Relaxed structures from a DFT study of interstitial O in a stack of monoclinic ZrO2(010) between TiN(001) electrodes with 5.5 more O per nm²

They can include metastable forms and reference structures, such as a clean host or a free molecule. Learned potentials proposed many of the starting structures, and made any amorphous part.

A periodic cell (N60O125Ti60Zr56), relaxed in r2SCAN:
301
Lattice="10.6607 0 0 3.6445 10.1684 0 0.5174 -0.2549 30.6042" pbc="T T T"
Ti 5.814 7.684 0.009
N 4.817 1.293 0.144
N 11.227 2.241 0.113
N 11.933 6.39 0.134
Ti 9.844 6.65 0.053
N 6.095 9.836 0.105
N 8.913 0.399 0.191
N 7.193 3.018 0.152
N 3.033 3.869 0.186
N 9.543 4.684 0.24
N 5.388 5.607 0.186
N 7.82 7.22 0.225
N 3.652 8.123 0.197
N 10.206 8.92 0.221
Ti 11.298 2.134 2.132
N 0.338 0.06 2.224
Ti 8.952 0.473 2.195
N 6.854 0.902 2.185
Ti 4.771 1.323 2.17
N 2.709 1.742 2.199
N 9.239 2.572 2.187
Ti 7.182 2.999 2.204
N 5.094 3.444 2.161
Ti 3.016 3.81 2.21
N 11.631 4.277 2.159
Ti 9.564 4.653 2.239
N 7.476 5.122 2.219
Ti 5.4 5.564 2.245
N 3.342 6.003 2.172
Ti 11.945 6.405 2.223
N 9.88 6.8 2.212
N 5.733 7.701 2.196
Ti 3.66 8.175 2.198
N 12.255 8.518 2.2
N 8.119 9.365 2.156
Ti 6.026 9.861 2.164
Ti 7.81 7.233 2.267
Ti 10.201 8.952 2.254
N 8.92 0.479 4.335
Ti 6.851 0.898 4.317
N 4.775 1.315 4.304
Ti 2.705 1.723 4.33
N 11.317 2.162 4.313
Ti 9.257 2.572 4.327
N 7.176 3.008 4.312
Ti 5.088 3.441 4.314
N 3.033 3.855 4.321
Ti 11.656 4.265 4.289
N 9.566 4.689 4.34
Ti 7.49 5.121 4.334
N 5.414 5.559 4.334
Ti 3.337 6 4.277
N 11.937 6.398 4.342
Ti 9.872 6.803 4.34
Ti 5.711 7.676 4.312
N 10.166 8.942 4.325
Ti 8.094 9.366 4.281
N 6.03 9.793 4.324
Ti 0.328 0.068 4.378
N 7.791 7.239 4.359
N 3.654 8.109 4.353
Ti 12.252 8.523 4.385
Ti 8.901 0.554 6.425
N 6.834 0.908 6.447
Ti 4.76 1.285 6.427
N 2.72 1.73 6.413
Ti 7.206 2.988 6.403
N 5.116 3.422 6.432
Ti 9.593 4.652 6.446
N 7.516 5.098 6.418
Ti 5.384 5.567 6.446
N 3.346 5.977 6.377
Ti 10.087 8.983 6.4
N 8.063 9.362 6.413
N 0.299 0.068 6.507
Ti 11.332 2.212 6.485
N 9.258 2.587 6.455
Ti 3.023 3.911 6.459
N 11.652 4.292 6.466
Ti 11.981 6.343 6.53
N 9.855 6.802 6.471
Ti 7.76 7.252 6.46
N 5.696 7.654 6.53
Ti 3.663 8.033 6.515
N 12.203 8.563 6.458
Ti 6.05 9.768 6.512
N 4.803 1.385 8.402
N 3.118 3.706 8.434
N 5.606 5.42 8.382
N 10.03 8.975 8.449
N 5.917 9.867 8.435
N 11.381 2.18 8.455
N 7.216 2.975 8.509
N 9.552 4.668 8.463
N 11.872 6.564 8.46
N 7.806 7.178 8.511
Ti 11.994 8.692 8.47
N 8.869 0.526 8.616
Ti 5.114 3.447 8.574
N 3.595 8.177 8.561
Ti 0.344 0.152 8.687
Ti 7.508 5.001 8.741
Ti 9.883 6.641 8.687
Ti 6.783 0.977 8.761
Ti 5.558 7.365 8.906
Ti 2.881 1.615 8.986
Ti 9.362 2.631 9.132
Ti 12.01 4.184 9.151
Ti 8.086 9.074 9.161
Ti 2.798 7.156 10.093
O 3.592 0.466 10.363
O 4.497 6.281 10.427
O 6.25 8.096 10.434
O 5.099 3.384 10.519
O 10.662 3.585 10.51
O 10.046 6.239 10.542
O 11.802 8.429 10.477
O 10.829 0.733 10.572
O 6.653 0.84 10.593
O 2.393 2.747 10.565
O 7.468 4.886 10.576
O 12.727 5.376 10.571
O 8.865 8.626 10.788
O 8.598 2.431 10.957
O 3.397 8.435 11.249
Zr 3.637 4.474 11.536
Zr 9.064 0.069 11.552
Zr 9.146 4.631 11.614
Zr 6.514 2.527 11.835
Zr 11.595 2.21 11.977
Zr 10.552 7.583 12.017
Zr 7.923 9.938 12.04
Zr 5.207 7.461 12.103
O 3.689 6.159 12.822
O 5.023 1.386 12.909
O 9.094 6.278 12.88
O 10.173 1.044 13.014
O 2.354 3.634 13.042
O 2.278 1.033 13.108
O 7.579 1.091 13.126
O 10.395 3.606 13.122
O 7.73 3.716 13.124
O 5.036 3.797 13.093
O 6.78 8.703 13.126
O 12.088 8.839 13.062
O 11.656 6.336 13.334
O 9.427 8.851 13.255
O 6.36 6.276 13.408
O 4.26 8.617 13.468
Zr 13.352 7.411 14.139
Zr 8.97 2.315 14.19
Zr 3.657 2.386 14.163
Zr 8.018 7.36 14.223
Zr 6.268 4.626 14.608
Zr 11.613 4.657 14.589
Zr 10.782 9.736 14.642
Zr 5.429 9.735 14.658
O 3.533 0.648 15.305
O 2.602 5.726 15.347
O 8.774 0.666 15.414
O 7.932 5.708 15.404
O 2.189 3.23 15.688
O 7.519 3.206 15.723
O 4.851 3.256 15.667
O 10.19 3.262 15.675
O 9.287 8.315 15.723
O 11.938 8.336 15.704
O 6.609 8.35 15.747
O 3.913 8.308 15.833
O 0.809 0.678 16.022
O 6.141 0.662 16.023
O 10.628 5.723 16.035
O 5.292 5.724 16.067
Zr 3.599 4.641 16.781
Zr 8.936 4.609 16.796
Zr 8.079 9.71 16.788
Zr 13.399 9.703 16.812
Zr 6.231 2.351 17.225
Zr 11.563 2.364 17.224
Zr 5.337 7.439 17.236
Zr 10.684 7.427 17.22
O 4.506 1.265 17.927
O 8.979 6.339 17.936
O 9.859 1.273 17.956
O 3.637 6.333 17.956
O 2.325 3.731 18.262
O 4.993 3.732 18.333
O 7.659 3.726 18.283
O 10.327 3.741 18.337
O 6.799 8.813 18.276
O 9.463 8.822 18.346
O 12.125 8.806 18.267
O 4.126 8.826 18.393
O 1.839 1.256 18.667
O 7.161 1.254 18.674
O 6.294 6.344 18.706
O 11.628 6.344 18.693
Zr 3.551 2.333 19.383
Zr 8.885 2.33 19.393
Zr 8.021 7.414 19.389
Zr 13.356 7.421 19.406
Zr 6.257 4.624 19.837
Zr 11.586 4.627 19.835
Zr 5.406 9.707 19.846
Zr 10.729 9.704 19.836
O 3.493 0.612 20.535
O 8.81 0.612 20.54
O 2.654 5.691 20.542
O 7.989 5.687 20.534
O 2.151 3.226 20.942
O 4.816 3.22 20.877
O 10.14 3.227 20.876
O 3.963 8.297 20.907
O 9.293 8.301 20.883
O 11.955 8.308 20.939
O 7.481 3.229 20.972
O 6.625 8.307 20.95
O 0.794 0.621 21.274
O 6.151 0.602 21.295
O 5.323 5.68 21.316
O 10.64 5.686 21.304
Zr 3.591 4.601 22.004
Zr 8.916 4.602 22.016
Zr 8.058 9.684 22.001
Zr 13.396 9.697 21.998
Zr 6.203 2.338 22.437
Zr 11.525 2.353 22.429
Zr 10.675 7.414 22.427
Zr 5.354 7.406 22.452
O 4.499 1.227 23.147
O 9.815 1.238 23.19
O 3.63 6.314 23.159
O 8.946 6.332 23.151
O 2.314 3.731 23.495
O 7.665 3.721 23.548
O 10.319 3.731 23.538
O 4.098 8.785 23.533
O 6.773 8.778 23.49
O 9.438 8.792 23.535
O 12.102 8.804 23.471
O 4.99 3.709 23.557
O 1.83 1.238 23.807
O 7.167 1.273 23.88
O 6.271 6.305 23.937
O 11.634 6.32 23.88
Zr 3.527 2.311 24.579
Zr 8.897 2.337 24.641
Zr 7.976 7.37 24.607
Zr 13.311 7.376 24.586
Zr 5.315 9.733 25.015
Zr 10.682 9.723 24.972
Zr 6.278 4.569 25.104
Zr 11.606 4.629 25.078
O 3.335 0.621 25.734
O 7.921 5.725 25.84
O 8.64 0.708 25.884
O 2.618 5.688 25.879
O 4.832 3.133 26.081
O 2.187 3.172 26.137
O 10.217 3.287 26.056
O 3.84 8.306 26.051
O 9.201 8.296 26.086
O 11.885 8.39 26.09
O 6.488 8.348 26.194
O 5.878 0.549 26.334
O 11.239 0.675 26.307
O 7.525 3.243 26.307
O 10.568 5.846 26.402
O 5.195 5.602 26.469
Zr 7.895 9.666 27.199
Zr 13.31 9.676 27.231
Zr 3.605 4.416 27.28
Zr 9.076 4.676 27.274
Zr 5.113 7.333 27.518
Zr 6.216 2.124 27.553
Zr 11.55 2.258 27.629
Zr 10.574 7.639 27.581
O 4.42 1.142 28.372
O 4.191 8.919 28.47
O 10.013 3.303 28.577
O 2.041 3.788 28.628
O 12.248 8.376 28.632
O 2.072 0.806 28.661
O 7.421 0.947 28.686
O 10.199 0.975 28.694
O 5.268 3.512 28.702
O 3.881 5.99 28.663
O 9.126 8.781 28.667
O 7.753 4.815 28.763
O 10.115 6.158 28.806
O 6.559 7.587 28.801
Ti 0.748 -0.12 29.957
Ti 3.342 1.232 30.04
Ti 9.776 2.378 30.246
Ti 7.366 0.743 30.482
Ti 12.271 3.997 30.52
Ti 7.941 4.871 30.52
Ti 12.659 8.288 30.516
Ti 5.501 3.322 30.574
Ti 3.868 5.875 30.57
Ti 8.78 9 30.573

A periodic cell (N60O125Ti60Zr56), relaxed in r2SCAN:
301
Lattice="10.6607 0 0 3.6445 10.1684 0 0.5174 -0.2549 30.6042" pbc="T T T"
Ti 9.847 6.591 0.049
Ti 5.802 7.614 0.009
N 4.822 1.222 0.149
N 11.226 2.183 0.11
N 11.936 6.323 0.132
N 6.088 9.78 0.096
N 8.91 0.335 0.182
N 7.191 2.954 0.15
N 3.033 3.787 0.186
N 9.547 4.621 0.236
N 5.384 5.542 0.191
N 7.819 7.157 0.227
N 3.656 8.051 0.188
N 10.199 8.857 0.212
Ti 11.298 2.063 2.116
N 0.336 -0.009 2.198
Ti 8.943 0.408 2.171
N 6.857 0.823 2.191
Ti 4.781 1.25 2.174
N 2.709 1.667 2.195
N 9.238 2.493 2.19
Ti 7.179 2.922 2.212
N 5.094 3.37 2.167
Ti 3.015 3.736 2.219
N 11.63 4.196 2.163
Ti 9.558 4.577 2.247
N 7.475 5.047 2.217
N 3.34 5.927 2.177
Ti 11.95 6.321 2.242
N 9.874 6.728 2.207
N 5.736 7.627 2.188
Ti 3.656 8.087 2.2
N 12.249 8.447 2.186
Ti 10.198 8.888 2.248
N 8.12 9.293 2.162
Ti 6.031 9.789 2.152
Ti 5.393 5.49 2.254
Ti 7.81 7.154 2.263
Ti 0.326 -0.025 4.33
N 8.922 0.387 4.346
Ti 6.853 0.809 4.34
N 4.776 1.231 4.322
Ti 2.71 1.63 4.324
N 11.312 2.068 4.31
Ti 9.253 2.475 4.329
N 7.174 2.921 4.322
Ti 5.092 3.34 4.319
N 3.028 3.768 4.316
Ti 11.635 4.166 4.297
N 9.56 4.596 4.341
Ti 7.485 5.023 4.339
N 5.412 5.479 4.328
Ti 3.336 5.911 4.299
N 11.937 6.311 4.32
Ti 9.873 6.724 4.336
N 7.794 7.158 4.348
Ti 5.72 7.618 4.292
N 3.654 8.03 4.331
Ti 12.243 8.462 4.337
N 10.176 8.857 4.345
Ti 8.107 9.293 4.282
N 6.034 9.712 4.314
N 0.308 -0.04 6.435
N 2.711 1.626 6.437
Ti 7.191 2.89 6.418
N 5.101 3.353 6.429
Ti 3.011 3.761 6.414
Ti 9.578 4.527 6.432
N 7.493 5.014 6.446
Ti 5.402 5.514 6.408
Ti 11.947 6.296 6.4
Ti 7.783 7.176 6.434
N 8.088 9.27 6.431
Ti 8.932 0.41 6.529
N 6.842 0.801 6.499
Ti 4.754 1.185 6.466
Ti 11.312 2.043 6.532
N 9.255 2.469 6.45
N 11.634 4.177 6.466
N 3.339 5.892 6.478
N 9.869 6.697 6.46
N 5.718 7.582 6.468
Ti 3.657 8.022 6.455
N 12.227 8.446 6.473
Ti 10.128 8.882 6.466
Ti 6.04 9.671 6.527
N 4.823 1.375 8.42
N 3.074 3.714 8.399
N 5.454 5.431 8.394
N 11.924 6.338 8.411
N 11.384 2.094 8.464
N 7.176 2.89 8.52
N 9.553 4.538 8.479
N 7.858 7.04 8.467
N 3.57 7.968 8.464
N 10.117 8.779 8.475
N 5.903 9.627 8.455
N 8.867 0.383 8.581
Ti 5.052 3.402 8.595
Ti 9.924 6.548 8.633
Ti 6.8 0.957 8.718
Ti 7.476 4.957 8.697
Ti 12.121 8.439 8.724
Ti 3.283 5.92 8.811
Ti 2.824 1.532 9.028
Ti 11.777 4.169 8.953
Ti 5.626 7.446 9.012
Ti 4.034 9.898 9.142
Ti 9.506 2.455 9.221
Ti 8.146 8.873 9.218
O 3.701 0.222 10.258
O 2.245 5.098 10.313
O 4.491 6.386 10.428
O 10.377 1.07 10.535
O 4.997 3.487 10.534
O 10.701 3.643 10.523
O 7.427 4.904 10.54
O 10.159 6.259 10.521
O 6.67 7.817 10.479
O 2.353 2.27 10.605
O 11.987 8.624 10.59
O 4.452 9.032 10.623
O 6.697 0.885 10.674
O 9.078 8.617 10.817
O 8.49 2.588 11.041
Zr 8.681 0.398 11.599
Zr 9.136 4.719 11.579
Zr 3.676 4.745 11.662
Zr 6.455 2.739 11.815
Zr 11.52 2.273 12.006
Zr 5.26 7.648 12.019
Zr 10.644 7.638 11.995
Zr 8.105 9.977 11.988
O 4.908 1.549 12.8
O 3.736 6.401 12.82
O 9.114 6.376 12.838
O 10.03 1.208 13.012
O 2.357 3.777 12.996
O 10.372 3.755 13.133
O 5.052 3.944 13.12
O 7.705 3.87 13.14
O 6.813 8.888 13.087
O 12.088 8.993 13.083
O 7.448 1.258 13.203
O 2.102 1.225 13.282
O 11.717 6.441 13.324
O 4.201 8.828 13.306
O 9.487 8.921 13.271
O 6.368 6.44 13.424
Zr 13.372 7.592 14.144
Zr 3.62 2.478 14.158
Zr 8.938 2.467 14.221
Zr 8.039 7.461 14.193
Zr 6.281 4.76 14.618
Zr 11.627 4.772 14.582
Zr 5.419 9.816 14.64
Zr 10.788 9.821 14.687
O 3.541 0.736 15.297
O 2.647 5.832 15.308
O 8.772 0.774 15.435
O 7.973 5.818 15.389
O 2.178 3.345 15.679
O 7.507 3.332 15.746
O 4.84 3.355 15.663
O 10.186 3.359 15.688
O 6.63 8.435 15.735
O 9.312 8.417 15.73
O 11.97 8.428 15.726
O 3.951 8.424 15.761
O 0.826 0.758 16.045
O 6.133 0.766 16.035
O 10.654 5.821 16.043
O 5.314 5.821 16.089
Zr 3.596 4.739 16.766
Zr 8.942 4.708 16.808
Zr 8.078 9.801 16.781
Zr 13.416 9.807 16.816
Zr 6.221 2.452 17.23
Zr 11.566 2.455 17.221
Zr 5.358 7.533 17.234
Zr 10.695 7.519 17.233
O 4.499 1.355 17.927
O 3.633 6.44 17.931
O 8.986 6.43 17.94
O 9.86 1.362 17.958
O 2.329 3.815 18.253
O 4.99 3.826 18.338
O 7.662 3.814 18.292
O 10.327 3.83 18.342
O 6.807 8.896 18.274
O 12.135 8.894 18.273
O 4.135 8.913 18.373
O 9.467 8.908 18.353
O 1.833 1.344 18.677
O 7.155 1.342 18.681
O 6.292 6.432 18.711
O 11.629 6.428 18.704
Zr 3.55 2.411 19.383
Zr 8.883 2.408 19.397
Zr 8.025 7.494 19.396
Zr 13.362 7.496 19.402
Zr 6.262 4.7 19.838
Zr 11.592 4.7 19.836
Zr 5.412 9.786 19.843
Zr 10.735 9.783 19.836
O 3.499 0.68 20.534
O 8.816 0.683 20.541
O 2.668 5.757 20.533
O 7.995 5.758 20.535
O 2.152 3.295 20.943
O 4.822 3.283 20.879
O 10.144 3.29 20.878
O 3.972 8.362 20.897
O 9.299 8.363 20.886
O 11.959 8.377 20.943
O 7.483 3.299 20.976
O 6.628 8.377 20.953
O 0.795 0.681 21.275
O 6.153 0.664 21.299
O 5.327 5.742 21.32
O 10.644 5.747 21.307
Zr 3.594 4.656 22.003
Zr 8.919 4.659 22.017
Zr 8.06 9.74 22.003
Zr 13.399 9.751 21.996
Zr 6.208 2.394 22.439
Zr 11.528 2.408 22.43
Zr 10.68 7.473 22.428
Zr 5.359 7.462 22.454
O 4.501 1.279 23.145
O 9.817 1.285 23.189
O 3.632 6.366 23.157
O 8.95 6.382 23.156
O 2.318 3.775 23.494
O 7.669 3.764 23.549
O 10.318 3.779 23.538
O 4.099 8.834 23.528
O 6.778 8.821 23.497
O 9.439 8.843 23.533
O 12.107 8.848 23.476
O 4.99 3.759 23.558
O 1.825 1.282 23.81
O 7.165 1.316 23.884
O 6.271 6.35 23.942
O 11.631 6.362 23.881
Zr 3.526 2.349 24.576
Zr 8.898 2.37 24.642
Zr 7.979 7.406 24.614
Zr 13.308 7.41 24.587
Zr 5.316 9.766 25.016
Zr 10.686 9.759 24.977
Zr 6.284 4.603 25.101
Zr 11.606 4.664 25.079
O 3.332 0.656 25.731
O 8.645 0.732 25.887
O 2.617 5.712 25.878
O 7.921 5.758 25.851
O 3.838 8.33 26.046
O 4.839 3.149 26.081
O 2.184 3.195 26.136
O 10.224 3.31 26.053
O 9.209 8.331 26.083
O 11.877 8.415 26.097
O 6.487 8.382 26.21
O 5.876 0.587 26.329
O 11.233 0.688 26.312
O 7.531 3.267 26.3
O 10.563 5.872 26.401
O 5.184 5.615 26.46
Zr 7.903 9.706 27.192
Zr 13.301 9.679 27.24
Zr 3.603 4.419 27.274
Zr 9.08 4.684 27.277
Zr 5.115 7.338 27.51
Zr 6.235 2.149 27.555
Zr 11.555 2.255 27.629
Zr 10.57 7.645 27.59
O 4.436 1.158 28.383
O 4.187 8.904 28.473
O 10.009 3.279 28.564
O 2.046 3.77 28.634
O 12.255 8.344 28.631
O 2.088 0.778 28.654
O 7.422 0.911 28.668
O 10.21 0.961 28.706
O 5.273 3.511 28.704
O 3.877 5.975 28.659
O 9.096 8.763 28.664
O 7.756 4.756 28.77
O 10.108 6.138 28.802
O 6.55 7.5 28.807
Ti 0.758 -0.157 29.966
Ti 3.344 1.194 30.046
Ti 9.774 2.339 30.234
Ti 7.361 0.686 30.46
Ti 12.27 3.947 30.525
Ti 7.942 4.811 30.528
Ti 12.663 8.223 30.533
Ti 5.498 3.271 30.578
Ti 3.863 5.822 30.551
Ti 8.772 8.939 30.576

A periodic cell (N60O125Ti60Zr56), relaxed in r2SCAN:
301
Lattice="10.6607 0 0 3.6445 10.1684 0 0.5174 -0.2549 30.6042" pbc="T T T"
Ti 9.898 6.649 0.049
N 4.865 1.3 0.145
N 11.273 2.243 0.109
N 7.241 3.021 0.149
N 11.984 6.386 0.132
N 6.148 9.839 0.099
N 8.958 0.403 0.186
N 3.079 3.871 0.188
N 9.596 4.685 0.242
N 5.435 5.611 0.185
N 7.867 7.228 0.222
N 3.709 8.12 0.179
N 10.248 8.932 0.215
Ti 11.355 2.142 2.123
N 0.394 0.066 2.206
Ti 9.001 0.482 2.181
N 6.91 0.903 2.187
Ti 4.829 1.332 2.174
N 2.763 1.748 2.198
N 9.291 2.574 2.19
Ti 7.234 3.002 2.208
N 5.149 3.448 2.166
Ti 3.069 3.818 2.216
N 11.683 4.275 2.167
Ti 9.61 4.653 2.243
N 7.53 5.126 2.216
N 3.395 6.003 2.176
Ti 12 6.395 2.237
N 9.929 6.805 2.209
N 5.791 7.706 2.186
Ti 3.716 8.168 2.194
N 12.306 8.522 2.181
Ti 10.253 8.968 2.25
N 8.174 9.373 2.163
Ti 6.084 9.87 2.155
Ti 5.451 5.564 2.251
Ti 7.865 7.239 2.263
Ti 0.385 0.069 4.337
N 8.985 0.474 4.346
Ti 6.919 0.896 4.332
N 4.836 1.321 4.314
Ti 2.76 1.73 4.328
N 11.368 2.16 4.316
Ti 9.314 2.571 4.327
N 7.234 3.011 4.32
Ti 5.149 3.429 4.32
N 3.085 3.857 4.323
Ti 11.689 4.26 4.301
N 9.62 4.694 4.346
Ti 7.549 5.119 4.336
N 5.473 5.567 4.323
Ti 3.396 5.991 4.294
N 11.997 6.401 4.333
Ti 9.931 6.817 4.332
N 7.856 7.253 4.349
Ti 5.786 7.708 4.302
N 3.716 8.113 4.324
Ti 12.307 8.537 4.316
N 10.239 8.946 4.345
Ti 8.166 9.384 4.285
N 6.094 9.804 4.315
Ti 4.822 1.282 6.449
N 2.773 1.735 6.435
N 9.317 2.576 6.44
Ti 7.27 2.989 6.423
N 5.172 3.436 6.437
Ti 3.075 3.868 6.443
N 7.559 5.128 6.448
Ti 5.472 5.577 6.4
N 3.403 5.969 6.447
Ti 7.856 7.295 6.439
N 8.15 9.378 6.429
N 0.362 0.052 6.496
Ti 8.99 0.487 6.49
N 6.914 0.899 6.472
Ti 11.364 2.175 6.519
N 11.694 4.29 6.48
Ti 9.639 4.659 6.467
Ti 12.007 6.407 6.45
N 9.927 6.817 6.484
N 5.792 7.682 6.453
Ti 3.71 8.082 6.453
N 12.311 8.538 6.474
Ti 10.233 8.968 6.472
Ti 6.086 9.802 6.535
N 4.886 1.393 8.412
N 3.154 3.83 8.429
N 5.519 5.525 8.398
N 11.981 6.494 8.438
N 3.768 7.949 8.42
N 5.928 9.806 8.445
N 11.453 2.222 8.469
N 7.249 3.001 8.501
N 9.619 4.663 8.47
N 7.878 7.261 8.502
N 10.166 8.946 8.46
N 8.936 0.515 8.563
Ti 5.188 3.45 8.597
Ti 6.898 0.983 8.705
Ti 7.521 5.102 8.711
Ti 9.958 6.767 8.711
Ti 5.769 7.639 8.8
Ti 0.293 -0.027 8.948
Ti 3.406 5.951 8.899
Ti 2.844 1.702 9.046
Ti 11.759 4.298 8.983
Ti 12.373 8.505 8.952
Ti 8.259 9.215 9.1
Ti 9.516 2.579 9.244
O 3.65 0.445 10.28
O 2.139 5.208 10.319
O 13.754 9.097 10.358
O 10.571 1.181 10.511
O 5.102 3.375 10.525
O 10.687 3.715 10.541
O 7.45 5.066 10.518
O 10.055 6.284 10.536
O 6.073 8.129 10.513
O 6.815 0.869 10.584
O 4.397 6.077 10.555
O 11.526 8.591 10.626
O 2.456 2.584 10.69
O 8.802 8.656 10.775
O 8.522 2.585 11.026
Zr 8.834 0.229 11.478
Zr 3.549 4.423 11.559
Zr 9.077 4.675 11.604
Zr 6.426 2.517 11.891
Zr 11.518 2.275 12.027
Zr 7.746 9.869 12.023
Zr 5.162 7.266 12.122
Zr 10.482 7.622 12.057
O 4.866 1.341 12.828
O 3.575 6.123 12.876
O 8.987 6.301 12.872
O 10.057 1.098 13.005
O 2.163 0.982 13.085
O 2.262 3.629 13.097
O 4.969 3.739 13.126
O 7.64 3.745 13.139
O 10.307 3.667 13.147
O 12.019 8.885 13.081
O 7.431 1.138 13.203
O 4.104 8.625 13.186
O 6.663 8.625 13.168
O 9.308 8.875 13.276
O 6.297 6.21 13.415
O 11.567 6.347 13.357
Zr 13.257 7.431 14.101
Zr 3.572 2.33 14.167
Zr 8.897 2.336 14.198
Zr 7.953 7.347 14.26
Zr 6.196 4.572 14.639
Zr 11.545 4.669 14.614
Zr 5.295 9.659 14.586
Zr 10.708 9.736 14.652
O 3.412 0.595 15.279
O 8.692 0.675 15.432
O 2.516 5.738 15.373
O 7.852 5.692 15.431
O 2.118 3.217 15.7
O 4.765 3.22 15.675
O 7.443 3.195 15.747
O 10.12 3.258 15.69
O 3.865 8.322 15.696
O 6.52 8.324 15.746
O 9.212 8.301 15.741
O 11.872 8.339 15.719
O 0.741 0.658 15.985
O 6.038 0.66 16.016
O 10.545 5.727 16.049
O 5.215 5.702 16.064
Zr 3.518 4.63 16.767
Zr 8.873 4.603 16.815
Zr 7.988 9.704 16.777
Zr 13.341 9.699 16.786
Zr 6.16 2.33 17.238
Zr 11.503 2.337 17.213
Zr 5.285 7.411 17.231
Zr 10.625 7.427 17.232
O 4.433 1.251 17.926
O 9.801 1.251 17.95
O 3.575 6.333 17.94
O 8.929 6.327 17.96
O 2.266 3.719 18.265
O 4.935 3.72 18.338
O 7.604 3.713 18.298
O 10.274 3.721 18.34
O 4.078 8.812 18.346
O 6.744 8.798 18.276
O 12.077 8.803 18.269
O 9.406 8.818 18.352
O 1.785 1.24 18.659
O 7.107 1.241 18.676
O 6.244 6.332 18.693
O 11.578 6.337 18.694
Zr 3.496 2.33 19.385
Zr 8.839 2.318 19.393
Zr 7.973 7.411 19.395
Zr 13.306 7.414 19.396
Zr 6.212 4.609 19.835
Zr 11.541 4.614 19.828
Zr 5.359 9.694 19.831
Zr 10.685 9.69 19.834
O 3.444 0.602 20.533
O 8.768 0.604 20.542
O 2.613 5.683 20.535
O 7.938 5.683 20.541
O 2.111 3.219 20.939
O 4.777 3.211 20.879
O 10.1 3.217 20.875
O 3.926 8.295 20.884
O 6.583 8.3 20.947
O 9.253 8.291 20.887
O 11.917 8.299 20.939
O 7.443 3.221 20.972
O 0.758 0.613 21.267
O 6.112 0.595 21.293
O 5.282 5.676 21.309
O 10.602 5.679 21.3
Zr 3.556 4.599 21.997
Zr 8.882 4.598 22.011
Zr 8.022 9.68 21.995
Zr 13.365 9.691 21.99
Zr 6.174 2.329 22.437
Zr 11.497 2.343 22.427
Zr 10.647 7.404 22.427
Zr 5.327 7.397 22.45
O 4.475 1.219 23.148
O 9.793 1.227 23.189
O 3.606 6.31 23.158
O 8.925 6.323 23.154
O 2.293 3.724 23.492
O 7.644 3.713 23.547
O 10.297 3.725 23.534
O 4.076 8.78 23.526
O 6.75 8.773 23.487
O 9.415 8.786 23.536
O 12.08 8.799 23.469
O 4.967 3.703 23.556
O 1.814 1.233 23.804
O 7.147 1.267 23.879
O 6.256 6.3 23.928
O 11.619 6.316 23.876
Zr 3.512 2.307 24.578
Zr 8.882 2.331 24.639
Zr 7.961 7.371 24.608
Zr 13.295 7.379 24.586
Zr 5.302 9.728 25.011
Zr 10.667 9.715 24.967
Zr 6.269 4.566 25.096
Zr 11.593 4.624 25.069
O 3.323 0.617 25.74
O 7.911 5.721 25.834
O 8.628 0.704 25.883
O 2.607 5.687 25.878
O 10.213 3.278 26.05
O 3.834 8.304 26.05
O 4.828 3.131 26.082
O 2.183 3.175 26.131
O 9.192 8.288 26.091
O 11.879 8.389 26.086
O 6.483 8.343 26.183
O 5.866 0.541 26.33
O 11.235 0.674 26.306
O 7.524 3.242 26.304
O 10.561 5.843 26.399
O 5.188 5.608 26.456
Zr 7.887 9.655 27.205
Zr 13.304 9.677 27.239
Zr 3.606 4.424 27.262
Zr 9.078 4.671 27.261
Zr 6.227 2.11 27.544
Zr 5.12 7.338 27.515
Zr 11.564 2.254 27.622
Zr 10.587 7.644 27.587
O 4.44 1.14 28.376
O 4.205 8.925 28.46
O 10.038 3.311 28.572
O 2.072 3.781 28.628
O 12.27 8.371 28.631
O 2.098 0.8 28.654
O 7.452 0.943 28.673
O 10.223 0.982 28.695
O 5.312 3.506 28.705
O 3.908 5.983 28.661
O 9.149 8.79 28.666
O 7.785 4.832 28.768
O 10.159 6.159 28.814
O 6.585 7.604 28.783
Ti 0.779 -0.119 29.947
Ti 3.377 1.235 30.035
Ti 9.817 2.392 30.243
Ti 7.411 0.748 30.47
Ti 12.32 4.002 30.515
Ti 7.987 4.879 30.523
Ti 12.704 8.285 30.545
Ti 5.548 3.324 30.565
Ti 3.914 5.878 30.56
Ti 6.374 7.433 30.6
Ti 8.829 9.008 30.576
